Relaxed structures: Cmcm ZrSi2(010) on Immm Li2PdO2(001)

4 cells of ZrSi2(010) on 5 of Li2PdO2(001), with [001] along [010]; the film is strained by +1.9% and +1.5% in the plane and −1.0% along its normal. The learned potential PET-MAD placed the film on the substrate, for up to three pairs of terminations. DFT then relaxed up to 6 Å on each side of the interface, with the rest of the substrate held and the rest of the film rigid, and the same atoms of each slab alone.

The interface (50 Li, 50 O, 25 Pd, 32 Si and 16 Zr atoms), relaxed in r2SCAN+rVV10:
173
Lattice="0 3.7321 0 -14.9422 0 0 0 0 50.4" pbc="T T F"
Li -13.454 1.86 7.342
Li -10.466 1.86 7.342
Li -7.477 1.86 7.342
Li -4.489 1.86 7.342
Li -1.5 1.86 7.342
O -13.45 3.725 7.473
O -10.462 3.725 7.473
O -7.473 3.725 7.473
O -4.485 3.725 7.473
O -1.496 3.725 7.473
Pd -11.954 3.728 8.827
Pd -8.966 3.728 8.827
Pd -5.977 3.728 8.827
Pd -2.989 3.728 8.827
Pd -0.001 3.728 8.827
O -13.449 3.729 10.228
O -10.461 3.729 10.228
O -7.472 3.729 10.228
O -4.484 3.729 10.228
O -1.495 3.729 10.228
Li -13.449 1.862 10.695
Li -10.461 1.862 10.695
Li -7.472 1.862 10.695
Li -4.484 1.862 10.695
Li -1.495 1.862 10.695
Li -14.94 3.729 11.578
Li -11.952 3.729 11.578
Li -8.963 3.729 11.578
Li -5.975 3.729 11.578
Li -2.986 3.729 11.578
O -11.954 1.863 12.033
O -8.965 1.863 12.033
O -5.977 1.863 12.033
O -2.988 1.863 12.033
O 0 1.863 12.033
Pd -13.448 1.866 13.414
Pd -10.46 1.866 13.414
Pd -7.471 1.866 13.414
Pd -4.483 1.866 13.414
Pd -1.494 1.866 13.414
O -11.954 1.866 14.801
O -8.965 1.866 14.801
O -5.977 1.866 14.801
O -2.988 1.866 14.801
O 0 1.866 14.801
Li -11.954 0 15.247
Li -8.965 0 15.247
Li -5.977 0 15.247
Li -2.988 0 15.247
Li 0 0 15.247
Li -13.448 1.866 16.161
Li -10.46 1.866 16.161
Li -7.471 1.866 16.161
Li -4.483 1.866 16.161
Li -1.494 1.866 16.161
O -13.448 0 16.607
O -10.46 0 16.607
O -7.471 0 16.607
O -4.483 0 16.607
O -1.494 0 16.607
Pd -11.954 0 17.994
Pd -8.965 0 17.994
Pd -5.977 0 17.994
Pd -2.988 0 17.994
Pd 0 0 17.994
O -13.448 0 19.381
O -10.46 0 19.381
O -7.471 0 19.381
O -4.483 0 19.381
O -1.494 0 19.381
Li -13.448 1.866 19.827
Li -10.46 1.866 19.827
Li -7.471 1.866 19.827
Li -4.483 1.866 19.827
Li -1.494 1.866 19.827
Li -11.954 0 20.74
Li -8.965 0 20.74
Li -5.977 0 20.74
Li -2.988 0 20.74
Li 0 0 20.74
O -11.954 1.866 21.186
O -8.965 1.866 21.186
O -5.977 1.866 21.186
O -2.988 1.866 21.186
O 0 1.866 21.186
Pd -13.448 1.866 22.573
Pd -10.46 1.866 22.573
Pd -7.471 1.866 22.573
Pd -4.483 1.866 22.573
Pd -1.494 1.866 22.573
O -5.991 1.862 23.937
O -2.969 1.862 23.942
O -0.009 1.862 23.938
O -11.948 1.862 24.021
O -8.982 1.861 23.971
Li -6.031 3.728 24.331
Li -2.968 3.728 24.3
Li -0.037 3.728 24.386
Li -12.051 3.727 24.538
Li -8.976 3.727 24.48
Li -4.486 1.861 25.218
Li -13.543 1.86 25.331
Li -7.454 1.86 25.297
Li -1.506 1.86 25.293
Li -10.424 1.858 25.434
O -4.47 3.727 25.509
O -7.498 3.727 25.742
O -13.674 3.727 25.802
O -1.439 3.726 25.783
O -10.29 3.722 26.121
Pd -5.738 3.718 27.018
Pd -3.177 3.718 26.996
Pd -8.685 3.712 27.337
Pd -0.123 3.714 27.255
Pd -12.017 3.707 27.355
Li -13.371 1.836 28.468
Li -10.45 1.834 28.495
Li -4.445 1.84 28.624
Li -1.453 1.841 28.579
Li -7.452 1.84 28.726
O -1.815 3.706 28.675
O -13.684 3.701 28.797
O -6.968 3.706 28.755
O -9.887 3.697 28.969
O -4.375 3.697 29.522
Zr -6.084 3.701 30.712
Zr -2.663 3.701 30.676
Zr -13.693 3.7 30.828
Zr -9.934 3.699 30.925
Si -0.668 1.834 31.442
Si -11.843 1.833 31.562
Si -8.024 1.833 31.561
Si -4.36 1.833 31.81
Si -0.651 3.699 33.015
Si -8.072 3.698 33.121
Si -11.856 3.698 33.151
Si -4.359 3.699 33.256
Zr -13.741 1.832 33.92
Zr -9.957 1.832 33.941
Zr -2.467 1.832 33.947
Zr -6.247 1.832 33.964
Si -11.836 1.83 36.063
Si -8.101 1.83 36.063
Si -4.365 1.83 36.063
Si -0.629 1.83 36.063
Si -13.707 3.699 36.059
Si -9.971 3.699 36.059
Si -6.236 3.699 36.059
Si -2.5 3.699 36.059
Zr -11.839 3.697 38.184
Zr -8.103 3.697 38.184
Zr -4.368 3.697 38.184
Zr -0.632 3.697 38.184
Si -13.706 1.831 38.96
Si -9.97 1.831 38.96
Si -6.234 1.831 38.96
Si -2.499 1.831 38.96
Si -13.707 3.693 40.509
Si -9.972 3.693 40.509
Si -6.236 3.693 40.509
Si -2.501 3.693 40.509
Zr -11.841 1.826 41.23
Zr -8.106 1.826 41.23
Zr -4.37 1.826 41.23
Zr -0.635 1.826 41.23
Si -13.712 1.822 43.381
Si -9.976 1.822 43.381
Si -6.24 1.822 43.381
Si -2.505 1.822 43.381
Si -11.836 3.698 43.381
Si -8.1 3.698 43.381
Si -4.364 3.698 43.381
Si -0.629 3.698 43.381

The strained slab of Cmcm ZrSi2(010) alone (32 Si and 16 Zr atoms), relaxed in r2SCAN+rVV10:
48
Lattice="0 3.7321 0 -14.9422 0 0 0 0 25.6" pbc="T T F"
Zr -13.81 3.638 6.613
Zr -10.074 3.638 6.613
Zr -6.338 3.638 6.613
Zr -2.603 3.638 6.613
Si -11.942 1.772 6.935
Si -8.206 1.772 6.935
Si -4.471 1.772 6.935
Si -0.735 1.772 6.935
Si -11.941 3.638 8.645
Si -8.205 3.638 8.645
Si -4.47 3.638 8.645
Si -0.734 3.638 8.645
Zr -13.808 1.771 9.503
Zr -10.072 1.771 9.503
Zr -6.337 1.771 9.503
Zr -2.601 1.771 9.503
Si -11.939 1.77 11.632
Si -8.203 1.77 11.632
Si -4.468 1.77 11.632
Si -0.732 1.77 11.632
Si -13.81 3.639 11.627
Si -10.074 3.639 11.627
Si -6.338 3.639 11.627
Si -2.603 3.639 11.627
Zr -11.941 3.636 13.753
Zr -8.206 3.636 13.753
Zr -4.47 3.636 13.753
Zr -0.735 3.636 13.753
Si -13.808 1.77 14.528
Si -10.073 1.77 14.528
Si -6.337 1.77 14.528
Si -2.602 1.77 14.528
Si -13.81 3.633 16.078
Si -10.074 3.633 16.078
Si -6.339 3.633 16.078
Si -2.603 3.633 16.078
Zr -11.944 1.766 16.798
Zr -8.208 1.766 16.798
Zr -4.473 1.766 16.798
Zr -0.737 1.766 16.798
Si -13.814 1.762 18.95
Si -10.079 1.762 18.95
Si -6.343 1.762 18.95
Si -2.608 1.762 18.95
Si -11.938 3.638 18.949
Si -8.203 3.638 18.949
Si -4.467 3.638 18.949
Si -0.732 3.638 18.949

The interface (50 Li, 50 O, 25 Pd, 32 Si and 16 Zr atoms), relaxed in r2SCAN+rVV10:
173
Lattice="0 3.7321 0 -14.9422 0 0 0 0 50.4" pbc="T T F"
Li -13.454 1.86 7.331
Li -10.466 1.86 7.331
Li -7.477 1.86 7.331
Li -4.489 1.86 7.331
Li -1.5 1.86 7.331
O -13.45 3.725 7.462
O -10.462 3.725 7.462
O -7.473 3.725 7.462
O -4.485 3.725 7.462
O -1.496 3.725 7.462
Pd -11.954 3.728 8.816
Pd -8.966 3.728 8.816
Pd -5.977 3.728 8.816
Pd -2.989 3.728 8.816
Pd -0.001 3.728 8.816
O -13.449 3.729 10.217
O -10.461 3.729 10.217
O -7.472 3.729 10.217
O -4.484 3.729 10.217
O -1.495 3.729 10.217
Li -13.449 1.862 10.684
Li -10.461 1.862 10.684
Li -7.472 1.862 10.684
Li -4.484 1.862 10.684
Li -1.495 1.862 10.684
Li -14.94 3.729 11.567
Li -11.952 3.729 11.567
Li -8.963 3.729 11.567
Li -5.975 3.729 11.567
Li -2.986 3.729 11.567
O -11.954 1.863 12.021
O -8.965 1.863 12.021
O -5.977 1.863 12.021
O -2.988 1.863 12.021
O 0 1.863 12.021
Pd -13.448 1.866 13.403
Pd -10.46 1.866 13.403
Pd -7.471 1.866 13.403
Pd -4.483 1.866 13.403
Pd -1.494 1.866 13.403
O -11.954 1.866 14.79
O -8.965 1.866 14.79
O -5.977 1.866 14.79
O -2.988 1.866 14.79
O 0 1.866 14.79
Li -11.954 0 15.236
Li -8.965 0 15.236
Li -5.977 0 15.236
Li -2.988 0 15.236
Li 0 0 15.236
Li -13.448 1.866 16.149
Li -10.46 1.866 16.149
Li -7.471 1.866 16.149
Li -4.483 1.866 16.149
Li -1.494 1.866 16.149
O -13.448 0 16.596
O -10.46 0 16.596
O -7.471 0 16.596
O -4.483 0 16.596
O -1.494 0 16.596
Pd -11.954 0 17.983
Pd -8.965 0 17.983
Pd -5.977 0 17.983
Pd -2.988 0 17.983
Pd 0 0 17.983
O -13.448 0 19.369
O -10.46 0 19.369
O -7.471 0 19.369
O -4.483 0 19.369
O -1.494 0 19.369
Li -13.448 1.866 19.816
Li -10.46 1.866 19.816
Li -7.471 1.866 19.816
Li -4.483 1.866 19.816
Li -1.494 1.866 19.816
Li -11.954 0 20.729
Li -8.965 0 20.729
Li -5.977 0 20.729
Li -2.988 0 20.729
Li 0 0 20.729
O -11.954 1.866 21.175
O -8.965 1.866 21.175
O -5.977 1.866 21.175
O -2.988 1.866 21.175
O 0 1.866 21.175
Pd -13.448 1.866 22.562
Pd -10.46 1.866 22.562
Pd -7.471 1.866 22.562
Pd -4.483 1.866 22.562
Pd -1.494 1.866 22.562
O -11.935 1.89 23.937
O -3.007 1.889 23.937
O 0 1.968 23.946
O -8.953 1.783 23.96
O -5.989 1.783 23.961
Li -11.933 0.023 24.359
Li -3.009 0.022 24.361
Li 0 0.114 24.44
Li -8.938 3.638 24.446
Li -6.002 3.638 24.446
Li -13.407 2.011 25.247
Li -1.534 2.009 25.248
Li -10.431 1.768 25.291
Li -4.511 1.767 25.291
Li -7.471 1.737 25.356
O -13.345 0.175 25.706
O -1.595 0.173 25.708
O -10.379 3.59 25.794
O -4.562 3.59 25.795
O -7.471 3.588 25.888
Pd -11.877 0.117 27.124
Pd -3.064 0.114 27.126
Pd 0.001 0.503 27.094
Pd -8.965 3.431 27.291
Pd -5.977 3.431 27.291
Li -1.422 2.546 28.335
Li -13.514 2.552 28.339
O -13.278 0.714 28.491
O -1.663 0.708 28.493
O -10.56 3.392 28.606
O -4.382 3.391 28.607
Li -10.501 1.532 28.727
Li -4.438 1.531 28.728
O -7.471 3.228 28.71
Li -7.47 1.365 28.789
Si -13.16 1.042 30.234
Si -1.784 1.042 30.235
Si -9.359 1.215 31.06
Si -5.584 1.215 31.06
Zr -11.244 3.052 31.081
Zr -7.471 3.071 31.097
Zr -3.699 3.052 31.081
Zr 0 2.917 31.216
Si -11.245 1.104 33.249
Si -3.698 1.104 33.249
Si -13.079 2.957 33.25
Si -7.471 1.104 33.266
Si 0 1.083 33.285
Si -9.363 2.96 33.256
Si -5.58 2.96 33.256
Si -1.864 2.957 33.25
Zr -13.075 1.094 35.401
Zr -9.339 1.094 35.401
Zr -5.604 1.094 35.401
Zr -1.868 1.094 35.401
Si -11.206 2.96 36.177
Si -7.47 2.96 36.177
Si -3.735 2.96 36.177
Si 0.001 2.96 36.177
Si -14.94 1.095 37.71
Si -11.204 1.095 37.71
Si -7.469 1.095 37.71
Si -3.733 1.095 37.71
Zr -13.073 2.963 38.487
Zr -9.338 2.963 38.487
Zr -5.602 2.963 38.487
Zr -1.867 2.963 38.487
Si -13.073 1.096 40.629
Si -9.338 1.096 40.629
Si -5.602 1.096 40.629
Si -1.866 1.096 40.629
Si -14.939 2.963 40.634
Si -11.203 2.963 40.634
Si -7.468 2.963 40.634
Si -3.732 2.963 40.634
Zr -11.206 1.093 42.738
Zr -7.471 1.093 42.738
Zr -3.735 1.093 42.738
Zr 0 1.093 42.738
Si -13.074 2.958 43.245
Si -9.338 2.958 43.245
Si -5.603 2.958 43.245
Si -1.867 2.958 43.245

The strained slab of Cmcm ZrSi2(010) alone (32 Si and 16 Zr atoms), relaxed in r2SCAN+rVV10:
48
Lattice="0 3.7321 0 -14.9422 0 0 0 0 25.92" pbc="T T F"
Si -13.069 1.076 6.768
Si -9.334 1.076 6.767
Si -5.598 1.076 6.768
Si -1.863 1.076 6.767
Zr -14.938 2.942 7.219
Zr -11.201 2.942 7.219
Zr -7.466 2.942 7.219
Zr -3.73 2.942 7.219
Si -14.937 1.077 9.339
Si -11.201 1.077 9.339
Si -7.466 1.076 9.339
Si -3.73 1.077 9.339
Si -13.069 2.942 9.336
Si -9.333 2.943 9.336
Si -5.598 2.942 9.336
Si -1.862 2.942 9.336
Zr -13.069 1.076 11.465
Zr -9.334 1.076 11.465
Zr -5.598 1.076 11.465
Zr -1.863 1.076 11.465
Si -14.936 2.942 12.24
Si -11.2 2.942 12.24
Si -7.465 2.942 12.24
Si -3.729 2.942 12.24
Si -14.935 1.077 13.773
Si -11.199 1.077 13.773
Si -7.463 1.077 13.773
Si -3.728 1.077 13.773
Zr -13.068 2.945 14.551
Zr -9.332 2.945 14.551
Zr -5.597 2.945 14.551
Zr -1.861 2.945 14.551
Si -13.068 1.078 16.693
Si -9.332 1.078 16.693
Si -5.597 1.078 16.693
Si -1.861 1.078 16.693
Si -14.934 2.945 16.698
Si -11.198 2.945 16.698
Si -7.462 2.945 16.698
Si -3.727 2.945 16.698
Zr -14.937 1.075 18.802
Zr -11.201 1.075 18.802
Zr -7.465 1.075 18.802
Zr -3.73 1.075 18.802
Si -13.069 2.94 19.309
Si -9.333 2.94 19.309
Si -5.597 2.94 19.309
Si -1.862 2.94 19.309

The interface (50 Li, 50 O, 25 Pd, 32 Si and 16 Zr atoms), relaxed in r2SCAN+rVV10:
173
Lattice="0 3.7321 0 -14.9422 0 0 0 0 50.4" pbc="T T F"
Li -13.454 1.86 7.334
Li -10.466 1.86 7.334
Li -7.477 1.86 7.334
Li -4.489 1.86 7.334
Li -1.5 1.86 7.334
O -13.45 3.725 7.465
O -10.462 3.725 7.465
O -7.473 3.725 7.465
O -4.485 3.725 7.465
O -1.496 3.725 7.465
Pd -11.954 3.728 8.818
Pd -8.966 3.728 8.818
Pd -5.977 3.728 8.818
Pd -2.989 3.728 8.818
Pd -0.001 3.728 8.818
O -13.449 3.729 10.219
O -10.461 3.729 10.219
O -7.472 3.729 10.219
O -4.484 3.729 10.219
O -1.495 3.729 10.219
Li -13.449 1.862 10.687
Li -10.461 1.862 10.687
Li -7.472 1.862 10.687
Li -4.484 1.862 10.687
Li -1.495 1.862 10.687
Li -14.94 3.729 11.57
Li -11.952 3.729 11.57
Li -8.963 3.729 11.57
Li -5.975 3.729 11.57
Li -2.986 3.729 11.57
O -11.954 1.863 12.024
O -8.965 1.863 12.024
O -5.977 1.863 12.024
O -2.988 1.863 12.024
O 0 1.863 12.024
Pd -13.448 1.866 13.406
Pd -10.46 1.866 13.406
Pd -7.471 1.866 13.406
Pd -4.483 1.866 13.406
Pd -1.494 1.866 13.406
O -11.954 1.866 14.793
O -8.965 1.866 14.793
O -5.977 1.866 14.793
O -2.988 1.866 14.793
O 0 1.866 14.793
Li -11.954 0 15.239
Li -8.965 0 15.239
Li -5.977 0 15.239
Li -2.988 0 15.239
Li 0 0 15.239
Li -13.448 1.866 16.152
Li -10.46 1.866 16.152
Li -7.471 1.866 16.152
Li -4.483 1.866 16.152
Li -1.494 1.866 16.152
O -13.448 0 16.598
O -10.46 0 16.598
O -7.471 0 16.598
O -4.483 0 16.598
O -1.494 0 16.598
Pd -11.954 0 17.985
Pd -8.965 0 17.985
Pd -5.977 0 17.985
Pd -2.988 0 17.985
Pd 0 0 17.985
O -13.448 0 19.372
O -10.46 0 19.372
O -7.471 0 19.372
O -4.483 0 19.372
O -1.494 0 19.372
Li -13.448 1.866 19.818
Li -10.46 1.866 19.818
Li -7.471 1.866 19.818
Li -4.483 1.866 19.818
Li -1.494 1.866 19.818
Li -11.954 0 20.731
Li -8.965 0 20.731
Li -5.977 0 20.731
Li -2.988 0 20.731
Li 0 0 20.731
O -11.954 1.866 21.178
O -8.965 1.866 21.178
O -5.977 1.866 21.178
O -2.988 1.866 21.178
O 0 1.866 21.178
Pd -13.448 1.866 22.565
Pd -10.46 1.866 22.565
Pd -7.471 1.866 22.565
Pd -4.483 1.866 22.565
Pd -1.494 1.866 22.565
O -11.971 1.872 23.932
O -8.965 1.867 23.935
O -5.959 1.865 23.936
O -2.979 1.865 23.976
O -0.012 1.87 23.978
Li -8.966 0.002 24.304
Li -11.999 0.007 24.355
Li -5.937 3.731 24.355
Li -0.006 0.005 24.5
Li -2.98 3.731 24.498
Li -10.484 1.871 25.219
Li -7.447 1.864 25.224
Li -13.453 1.878 25.319
Li -4.476 1.866 25.32
Li -1.5 1.865 25.424
O -10.536 0.005 25.606
O -7.396 3.73 25.609
O -13.45 0.017 25.808
O -4.468 0.001 25.821
O -1.518 3.728 26.037
Pd -8.966 3.724 26.94
Pd -11.88 0.021 27.126
Pd -6.048 3.723 27.127
Pd -14.82 0.019 27.356
Pd -3.108 3.726 27.37
O -10.345 0.004 28.334
O -7.586 3.71 28.333
Li -10.356 1.875 28.546
Li -7.628 1.849 28.575
Li -13.368 1.938 28.628
Li -4.6 1.871 28.661
Li -1.495 1.868 28.658
O -12.99 0.036 28.932
O -4.881 3.711 28.902
O -1.484 3.712 28.912
Si -5.131 0.229 30.595
Si -1.455 0.198 30.628
Si -12.704 0.426 30.579
Si -14.632 1.831 30.942
Si -3.284 1.803 30.944
Si -8.92 3.699 30.925
Si -10.675 1.727 31.012
Si -7.064 1.729 30.991
Zr -14.544 3.638 32.962
Zr -7.051 3.608 33.044
Zr -3.299 3.629 32.958
Zr -10.775 3.609 33.056
Si -8.915 1.745 33.757
Si -12.675 1.759 33.758
Si -5.161 1.756 33.758
Si -1.448 1.763 33.762
Si -12.652 3.624 35.303
Si -8.917 3.624 35.303
Si -5.181 3.624 35.303
Si -1.446 3.624 35.303
Zr -14.521 1.759 36.08
Zr -10.786 1.759 36.08
Zr -7.05 1.759 36.08
Zr -3.314 1.759 36.08
Si -12.652 1.756 38.204
Si -8.916 1.756 38.204
Si -5.181 1.756 38.204
Si -1.445 1.756 38.204
Si -14.523 3.625 38.2
Si -10.787 3.625 38.2
Si -7.052 3.625 38.2
Si -3.316 3.625 38.2
Zr -12.655 3.623 40.3
Zr -8.919 3.623 40.3
Zr -5.184 3.623 40.3
Zr -1.448 3.623 40.3
Si -14.523 1.757 41.179
Si -10.787 1.757 41.179
Si -7.052 1.757 41.179
Si -3.316 1.757 41.179
Si -14.525 3.626 42.869
Si -10.79 3.626 42.869
Si -7.054 3.626 42.869
Si -3.319 3.626 42.869
Zr -12.66 1.76 43.181
Zr -8.924 1.76 43.181
Zr -5.189 1.76 43.181
Zr -1.453 1.76 43.181

The strained slab of Cmcm ZrSi2(010) alone (32 Si and 16 Zr atoms), relaxed in r2SCAN+rVV10:
48
Lattice="0 3.7321 0 -14.9422 0 0 0 0 25.6" pbc="T T F"
Si -7.425 1.792 6.412
Si -2.974 1.797 6.402
Si -14.393 1.798 6.642
Si -10.951 1.804 6.641
Si -12.672 3.665 6.657
Si -8.904 3.657 6.725
Si -1.497 3.663 6.726
Si -5.198 1.795 7.242
Zr -7.048 3.661 8.843
Zr -3.354 3.662 8.842
Zr -14.55 3.662 8.902
Zr -10.792 3.663 8.902
Si -12.672 1.796 9.526
Si -8.927 1.796 9.55
Si -1.475 1.796 9.549
Si -5.201 1.796 9.666
Si -12.671 3.662 11.135
Si -8.936 3.662 11.135
Si -5.2 3.662 11.135
Si -1.465 3.662 11.135
Zr -14.54 1.797 11.912
Zr -10.805 1.797 11.912
Zr -7.069 1.797 11.912
Zr -3.333 1.797 11.912
Si -12.671 1.794 14.036
Si -8.936 1.794 14.036
Si -5.2 1.794 14.036
Si -1.464 1.794 14.036
Si -14.542 3.663 14.032
Si -10.806 3.663 14.032
Si -7.071 3.663 14.032
Si -3.335 3.663 14.032
Zr -12.674 3.661 16.132
Zr -8.938 3.661 16.132
Zr -5.203 3.661 16.132
Zr -1.467 3.661 16.132
Si -14.542 1.795 17.011
Si -10.806 1.795 17.011
Si -7.071 1.795 17.011
Si -3.335 1.795 17.011
Si -14.544 3.663 18.701
Si -10.809 3.663 18.701
Si -7.073 3.663 18.701
Si -3.338 3.663 18.701
Zr -12.679 1.798 19.013
Zr -8.944 1.798 19.013
Zr -5.208 1.798 19.013
Zr -1.472 1.798 19.013
